Relaxed structures: AlHf on amorphous ZrO2

The learned potential PET-MAD made the oxide and the electrode by melting and quenching. DFT then relaxed the atoms toward forces of 0.1 eV/Å.

A periodic stack of oxide and electrode (Al31Hf31O84Zr42), relaxed in r2SCAN:
188
Lattice="10.5 0 0 0 10.5 0 0 0 26.2489" pbc="T T T"
O 9.925 8.375 0.097
Zr 0.121 10.252 0.078
Zr 5.955 7.858 0.189
Zr 6.902 1.579 0.414
Zr 3.408 3.181 0.532
Zr 3.544 10.081 0.457
O 0.319 5.225 0.628
O 5.395 0.373 1.145
O 1.544 2.597 1.197
O 7.051 3.486 1.208
O 6.012 6.124 1.162
Zr 9.76 6.699 1.25
O 4.161 8.204 1.215
O 7.461 8.466 1.422
O 9.597 2.791 1.602
O 1.895 10.245 1.646
O 3.447 4.893 1.733
O 1.334 7.394 1.988
O 10.069 10.482 2.175
O 4.145 2.405 2.326
O 7.448 1.307 2.497
Zr 3.231 6.833 2.459
O 8.624 5.433 2.556
Zr 8.148 9.751 2.739
Zr 0.6 1.888 2.869
Zr 8.073 3.427 2.978
O 9.544 7.91 3.143
Zr 0.946 9.057 3.187
Zr 5.504 1.128 3.47
Zr 3.86 4.044 3.642
O 3.019 8.526 3.7
O 6.384 9.768 3.766
O 5.963 3.195 3.889
O 4.874 6.016 3.884
O 2.066 2.923 3.991
O 9.699 2.756 4.079
O 2.368 5.687 4.089
O 1.203 0.332 4.307
Zr 8.626 6.401 4.345
O 3.854 0.707 4.744
O 8.928 10.034 4.688
O 7.9 4.509 4.958
O 10.211 5.704 5.243
O 7.323 7.547 5.329
O 6.426 1.188 5.419
O 1.097 8.461 5.366
Zr 3.284 9.42 5.474
Zr 5.395 6.756 5.626
O 4.007 3.5 5.717
Zr 2.462 1.99 5.788
Zr 1.542 6.393 5.799
Zr 7.125 9.784 5.837
O 5.117 8.79 5.939
Zr 6.518 3.187 6.038
Zr 9.928 3.687 6.026
O 0.466 1.882 6.21
Zr 0.041 10.328 6.176
O 3.491 6.548 6.426
O 8.357 2.497 6.649
O 2.223 0.096 6.817
O 1.519 4.374 6.764
O 5.724 5.165 6.855
O 8.838 9.684 7.079
Hf 3.625 4.616 7.453
Al 5.082 2.17 8.624
Hf 8.416 2.817 8.65
Al 8.988 5.724 8.638
Al 0.658 7.356 8.668
Hf 2.787 0.292 8.83
Al 6.051 10.207 8.83
Hf 0.783 4.361 8.905
Hf 6.335 4.803 8.87
Hf 8.993 9.457 9.057
Al 4.331 8.382 9.688
Al 2.749 6.185 9.877
Hf 0.114 1.41 10.178
Hf 3.109 3.142 10.313
Al 7.736 7.115 10.322
Al 1.149 9.194 10.651
Al 7.689 1.021 10.861
Hf 4.596 0.66 11.2
Al 5.941 3.115 11.183
Hf 8.521 4.307 11.286
Hf 5.233 5.982 11.287
Hf 0.082 6.626 11.394
Al 6.368 8.968 11.592
Al 0.773 3.724 11.941
Hf 9.236 9.529 12.152
Al 2.79 5.33 12.294
Hf 3.455 8.141 12.414
Hf 1.885 0.687 12.76
Al 9.578 1.866 12.759
Al 7.398 6.733 12.902
Hf 3.954 2.952 13.392
Al 6.669 4.054 13.634
Al 0.879 8.508 13.619
Al 9.493 5.565 13.736
Hf 7.115 0.828 13.782
Al 4.345 0.135 13.912
Hf 4.569 5.913 14.54
Al 5.897 8.492 14.452
Al 1.202 2.849 14.551
Hf 1.597 5.851 14.663
Hf 8.8 8.302 14.766
Hf 10.177 0.411 15.093
Hf 9.014 3.256 15.18
Hf 3.098 8.575 15.478
Hf 7.423 5.998 15.729
Hf 2.546 0.978 16.078
Al 3.295 3.779 16.143
Hf 6.15 2.758 16.182
Al 0.551 8.104 16.511
Al 5.139 10.457 16.463
Al 7.747 10.189 16.586
Al 10.155 5.584 16.683
Al 5.335 7.651 17.009
Al 8.711 1.845 17.547
Al 5.271 5.069 17.534
Hf 2.443 6.203 17.541
Hf 0.843 3.08 17.578
Al 8.232 4.32 17.75
Al 2.947 9.371 18.117
Hf 10.444 10.347 18.102
Hf 8.509 7.762 18.181
Hf 4.139 2.131 18.572
O 4.948 0.429 19.344
Zr 6.926 0.029 19.424
O 1.796 6.593 19.408
O 0.891 3.313 19.7
O 7.36 8.543 19.77
Zr 0.156 5.309 19.865
O 9.229 6.758 19.889
O 3.11 9.082 19.894
O 0.003 0.036 20.132
Zr 6.956 3.663 20.129
O 7.776 1.754 20.227
O 5.003 3.265 20.177
O 3.025 1.807 20.449
Zr 9.851 2.11 20.384
Zr 2.814 7.29 21.012
Zr 3.127 3.798 21.127
O 4.142 5.819 21.1
Zr 3.938 0.106 21.169
O 9.274 4 21.196
Zr 7.782 7.218 21.331
O 6.904 5.26 21.452
O 1.564 5.371 21.588
O 5.962 10.354 21.622
O 1.253 8.183 22.021
Zr 10.499 9.821 22.031
O 8.798 8.729 22.296
O 9.833 1.283 22.37
O 3.854 8.873 22.411
O 6.123 7.618 22.464
O 1.915 3.117 22.681
O 7.482 2.47 22.762
O 4.386 3.904 22.816
O 1.809 10.477 22.891
Zr 5.23 5.83 22.997
O 8.73 6.337 23.029
O 4.187 1.182 23.097
Zr 8.542 4.307 23.107
O 3.215 6.553 23.466
Zr 5.758 9.42 23.452
Zr 5.678 2.53 23.671
Zr 1.569 5.194 23.691
O 6.649 4.538 23.94
Zr 2.339 8.435 23.861
Zr 2.207 1.636 23.953
Zr 8.73 1.189 24.137
O 10.293 4.353 24.131
O 9.875 9.811 24.227
O 0.79 7.047 24.303
Zr 9.081 7.826 24.421
O 6.624 0.784 24.531
O 7.188 8.578 24.748
O 5.47 6.386 25.002
O 4.46 9.107 25.028
O 0.372 1.541 25.082
O 8.481 2.977 25.154
O 2.197 3.852 25.201
O 1.894 9.566 25.461
O 3.28 1.382 25.718
O 5.366 3.055 25.681
O 8.402 6.232 25.862
Zr 6.745 4.956 26.033
Zr 0.023 3.429 26.137
O 8.606 0.542 26.222

A periodic stack of oxide and electrode (Al31Hf31O84Zr42), relaxed in r2SCAN:
188
Lattice="10.5 0 0 0 10.5 0 0 0 25.9684" pbc="T T T"
O 8.373 4.734 0.149
Zr 6.303 6.334 0.093
Zr 3.441 8.589 0.231
O 0.205 0.931 0.286
Zr 7.391 2.807 0.296
Zr 1.223 5.758 0.283
Zr 1.648 2.34 0.647
O 5.548 1.887 0.73
O 8.048 0.916 0.824
O 4.479 6.81 0.788
O 6.079 4.447 1.025
O 6.388 9.308 1.345
O 7.729 6.858 1.548
O 2.063 7.273 1.577
Zr 4.406 3.624 1.734
O 2.197 4.311 1.678
O 9.077 9.239 1.798
O 3.095 1.455 1.893
O 10.449 5.941 1.937
Zr 5.03 0.3 2.122
Zr 9.562 0.873 2.154
O 8.418 2.991 2.233
Zr 8.593 5.108 2.257
O 3.833 9.113 2.28
O 0.659 2.271 2.572
Zr 0.451 8.156 2.749
O 0.725 10.162 2.727
Zr 3.735 7.016 3.043
Zr 7.377 8.455 2.965
O 5.232 2.361 3.098
O 4.324 4.984 3.24
O 5.795 7.18 3.182
Zr 1.261 4.284 3.518
O 6.407 10.248 3.625
Zr 2.025 0.954 3.663
O 7.298 4.83 3.902
O 9.824 4.337 3.986
O 9.374 7.677 3.954
O 8.884 1.032 4.078
O 1.887 8.359 4.202
O 1.987 5.91 4.277
O 2.504 2.937 4.418
O 3.849 0.691 4.532
Zr 8.361 2.916 4.529
Zr 4.587 2.837 4.931
Zr 6.115 6.15 4.955
O 4.201 7.082 5.141
O 7.078 8.251 5.107
O 6.659 2.045 5.342
O 1.264 0.445 5.523
Zr 6.867 10.48 5.577
O 5.19 4.569 5.905
Zr 2.303 7.274 5.851
Zr 8.924 7.733 6.038
O 9.627 2.57 6.252
O 7.72 6.096 6.351
O 8.729 9.798 6.399
Zr 3.188 0.192 6.513
O 0.374 7.254 6.643
O 5.32 10.33 6.783
Zr 10.268 0.673 6.865
O 4.276 2.253 6.908
O 2.767 8.829 7.165
Hf 4.895 4.148 7.882
Hf 10.056 3.569 7.988
Hf 8.069 5.545 8.332
Hf 5.083 1.088 8.559
Al 2.153 4.365 8.622
Al 1.863 1.352 8.742
Hf 0.333 6.736 8.66
Al 2.422 8.977 9.026
Hf 7.9 8.154 9.175
Hf 7.204 3.014 9.448
Al 7.695 0.277 9.591
Al 3.525 6.348 9.723
Al 9.83 1.601 9.765
Al 4.925 8.703 10.549
Hf 10.406 9.521 10.494
Hf 4.116 3.398 10.579
Hf 6.281 6.01 10.649
Al 1.343 2.683 10.852
Hf 3.095 0.372 11.146
Al 1.557 5.354 11.211
Al 9.383 6.903 11.155
Al 5.824 1.04 11.345
Hf 9.402 4.077 11.251
Al 8.38 1.359 12.026
Hf 2.246 8.143 11.992
Hf 7.482 8.999 11.988
Al 6.695 3.543 12.195
Hf 4.239 5.448 12.713
Hf 0.482 0.73 12.995
Al 4.396 2.409 13.294
Al 9.957 8.465 13.322
Hf 1.796 3.467 13.425
Hf 7.695 5.941 13.361
Al 4.959 8.328 13.374
Al 10.493 5.626 13.489
Al 3.347 0.117 13.971
Hf 6.473 0.46 14.204
Hf 9.195 3.072 14.254
Al 6.295 3.67 14.72
Hf 2.433 6.759 14.74
Al 1.407 9.321 15.03
Hf 7.449 8.235 15.181
Al 5.386 6.263 15.253
Al 3.521 4.203 15.481
Al 10.2 7.23 15.715
Hf 9.371 10.48 15.846
Al 0.725 4.561 15.94
Hf 1.555 1.531 16.009
Hf 4.583 1.716 16.256
Hf 8.258 5.236 16.269
Hf 4.234 9.003 16.272
Al 7.431 2.104 16.433
Al 9.775 2.823 17.276
Al 3.632 6.304 17.346
Hf 5.68 4.261 17.383
Hf 6.666 10.083 17.351
Al 6.187 7.116 17.662
Hf 1.497 8.297 17.72
Al 8.898 8.32 17.7
Hf 2.843 3.425 18.238
Al 0.324 0.343 18.294
Al 3.053 0.265 18.254
O 6.324 3.784 19.243
Zr 5.529 1.789 19.325
O 8.21 8.357 19.396
O 5.92 7.035 19.526
O 0.81 7.547 19.476
O 6.476 10.357 19.457
O 2.334 5.02 19.606
Zr 4.703 8.803 19.794
O 4.011 0.36 19.996
O 3.89 2.993 20.022
Zr 4.573 5.244 19.98
O 10.335 0.23 20.07
O 8.883 5.734 20.095
Zr 0.551 5.583 20.283
O 10.225 3.648 20.361
Zr 8.073 3.858 20.443
Zr 8.339 10.175 20.472
O 8.482 1.807 20.945
Zr 1.09 9.104 20.928
Zr 7.581 7.044 20.991
O 3.099 8.255 21.083
O 6.47 5.256 21.213
Zr 0.237 1.969 21.49
O 1.815 0.49 21.575
O 5.899 2.299 21.595
O 9.485 8.629 21.553
Zr 3.568 1.642 21.679
O 5.914 8.242 21.703
O 2.001 2.957 21.867
O 0.979 6.486 22.036
O 3.994 5.535 22.054
O 7.35 10.266 22.203
O 7.912 3.75 22.562
O 8.54 6.387 22.825
Zr 2.943 7.074 22.816
Zr 5.7 4.194 22.862
O 9.901 0.982 23.04
O 4.455 0.376 23.142
Zr 7.691 1.634 23.051
O 0.121 3.808 23.07
O 1.25 8.813 23.056
O 3.97 3.057 23.281
Zr 9.995 7.661 23.377
Zr 5.773 9.277 23.427
Zr 2.044 3.732 23.808
Zr 9.127 4.565 24.136
O 4.053 8.152 24.122
O 6.222 2.702 24.328
O 6.188 5.423 24.302
O 2.39 5.719 24.447
O 2.065 1.598 24.543
Zr 0.715 10.474 24.48
O 6.832 0.232 24.556
O 9.493 9.192 24.646
O 8.672 2.61 24.709
Zr 4.526 1.617 24.873
O 10.272 6.301 24.898
O 6.762 8.108 24.901
O 0.726 3.879 25.566
O 1.645 9.096 25.629
O 3.456 3.199 25.792
Zr 7.866 9.564 25.91
O 4.293 10.361 25.945

A periodic stack of oxide and electrode (Al31Hf31O84Zr42), relaxed in r2SCAN:
188
Lattice="10.5 0 0 0 10.5 0 0 0 25.5845" pbc="T T T"
Zr 8.916 9.098 0.273
Zr 6.972 5.78 0.4
O 2.513 0.45 0.511
Zr 9.837 4.056 0.509
Zr 3.697 7.523 0.52
O 8.539 2.35 0.631
O 1.061 2.777 0.682
O 4.931 9.157 0.822
O 7.556 7.662 1.015
O 10.425 0.079 1.097
Zr 6.396 2.525 1.06
O 5.151 6.244 1.135
O 2.003 8.389 1.197
O 0.757 5.156 1.408
O 3.207 3.953 1.727
O 9.983 7.941 1.678
O 5.215 1.053 1.824
O 8.533 5.307 1.783
O 7.892 10.072 1.998
O 6.274 4.356 2.149
Zr 1.138 6.855 2.427
Zr 1.841 10.166 2.439
Zr 9.156 1.129 2.557
O 3.335 6.904 2.634
O 9.845 3.223 2.699
Zr 5.91 9.803 2.675
Zr 1.503 3.298 2.777
O 7.383 2.227 2.865
Zr 4.402 5.081 2.853
Zr 8.453 7.325 2.948
O 2.619 1.582 3.042
Zr 7.996 4.084 3.412
O 3.787 9.717 3.444
O 0.362 0.497 3.562
O 2.073 5.018 3.745
O 6.28 8.108 3.727
O 10.245 6.49 3.847
O 1.532 8.454 3.918
O 4.504 3.324 4.127
O 7.683 5.94 4.325
O 5.889 0.451 4.392
Zr 4.056 1.329 4.535
Zr 3.57 7.875 4.479
O 8.738 8.407 4.622
O 8.862 1.275 4.668
O 4.704 5.948 4.71
O 0.935 2.995 4.875
O 7.303 3.561 5.341
Zr 0.192 1.228 5.612
Zr 10.49 7.649 5.591
O 2.461 0.574 5.701
Zr 1.55 4.765 5.691
Zr 6.953 7.638 5.682
O 2.284 6.77 5.766
Zr 7.319 1.417 5.948
Zr 5.246 4.26 5.902
O 4.859 8.306 6.167
O 10.271 5.533 6.333
O 0.025 9.657 6.331
O 5.255 2.051 6.361
O 3.209 4.039 6.505
O 7.177 9.773 6.53
O 6.587 5.762 6.73
Zr 8.473 4.637 6.831
O 8.739 7.617 6.973
Hf 1.932 9.971 7.331
Hf 3.425 7.352 7.551
Hf 5.392 9.848 7.718
Hf 8.914 9.763 7.759
Al 5.742 2.525 8.235
Al 3.436 4.274 8.295
Al 0.85 1.625 8.629
Al 8.233 7.25 8.709
Hf 8.634 2.24 8.804
Hf 5.982 5.4 8.778
Al 1.074 7.487 9.044
Al 3.422 1.45 9.055
Al 8.65 4.978 9.699
Hf 0.913 4.189 9.834
Hf 3.398 9.274 9.929
Hf 6.041 8.196 10.105
Al 0.505 9.881 10.191
Hf 3.355 6.304 10.487
Hf 5.721 0.751 10.554
Al 8.414 10.188 10.602
Al 6.946 3.312 10.816
Al 4.13 3.54 10.752
Al 10.353 1.81 11.233
Hf 9.623 7.3 11.224
Hf 2.644 1.147 11.839
Hf 6.722 5.967 11.903
Al 1.744 8.377 12.008
Hf 9.48 4.343 12.203
Hf 1.812 4.232 12.642
Al 7.365 8.751 12.559
Hf 4.403 8.136 12.741
Hf 8.002 1.493 12.944
Al 5.515 2.91 12.908
Hf 10.051 9.712 13.094
Al 5.063 0.41 13.361
Al 4.237 5.342 13.498
Al 0.593 1.789 13.799
Al 7.448 4.297 14.19
Hf 1.482 6.886 14.403
Hf 9.037 6.908 14.379
Hf 2.496 10.093 14.533
Hf 3.284 2.652 14.574
Al 6.268 6.778 14.61
Al 7.771 9.577 15.044
Hf 10.183 4.094 15.166
Hf 6.402 1.911 15.483
Al 4.998 9.305 15.5
Al 9.157 1.252 15.72
Al 3.826 6.868 15.877
Al 0.081 8.995 15.903
Al 5.245 4.42 16.18
Al 2.255 4.376 16.47
Al 4.04 1.021 16.718
Hf 1.243 1.314 16.874
Hf 7.953 5.29 16.866
Hf 6.188 7.561 17.322
Hf 2.632 8.994 17.434
Al 6.752 10.334 17.427
Hf 0.624 6.428 17.509
Al 0.014 3.637 17.837
Al 8.862 7.896 17.9
Hf 7.814 2.438 18.223
O 1.343 10.47 18.623
O 8.108 4.479 18.777
O 1.911 7.497 18.941
O 7.195 0.424 19.116
O 3.951 9.155 19.114
O 0.285 4.893 19.231
Zr 5.987 5.066 19.364
O 3.908 5.279 19.424
O 5.643 7.246 19.36
O 6.201 3.014 19.502
Zr 3.309 0.657 19.636
Zr 2.312 3.977 19.655
Zr 10.432 1.205 19.779
Zr 6.069 9.235 19.963
O 8.696 2.138 20.116
O 3.522 2.543 20.089
Zr 9.062 5.724 20.147
Zr 3.704 7.243 20.121
Zr 0.605 8.453 20.368
O 5.168 0.497 20.671
Zr 6.761 1.724 20.929
O 0.941 2.459 20.887
O 9.905 10.002 20.898
O 2.113 10.122 20.966
O 7.107 5.441 21.063
O 4.606 8.629 21.489
O 2.107 4.785 21.573
O 9.749 7.441 21.553
O 7.189 8.675 21.666
O 2.114 7.588 21.752
O 4.64 6.144 21.879
O 9.684 4.81 21.954
O 7.908 0.747 22.37
O 6.753 2.988 22.536
Zr 0.76 3.532 22.548
Zr 2.91 9.424 22.675
Zr 8.837 9.447 22.675
Zr 5.971 4.84 22.884
Zr 2.987 5.992 23.121
Zr 5.817 8.357 23.225
Zr 9.93 6.299 23.387
O 4.133 4.345 23.577
O 4.597 10.164 23.628
O 1.42 10.165 23.686
O 1.981 2.488 23.851
O 1.04 5.254 23.856
Zr 7.953 1.984 24.037
O 6.375 6.495 24.036
O 3.734 7.828 23.958
O 9.902 2.857 24.085
O 9.803 8.183 24.158
O 7.385 9.068 24.219
O 9.323 0.262 24.392
O 8.924 5.498 24.856
Zr 0.743 1.043 24.957
O 6.801 3.939 24.968
O 6.54 1.108 25.105
Zr 2.92 3.714 25.294
O 2.968 5.807 25.251
Zr 4.453 0.5 25.499
O 4.471 2.549 25.514
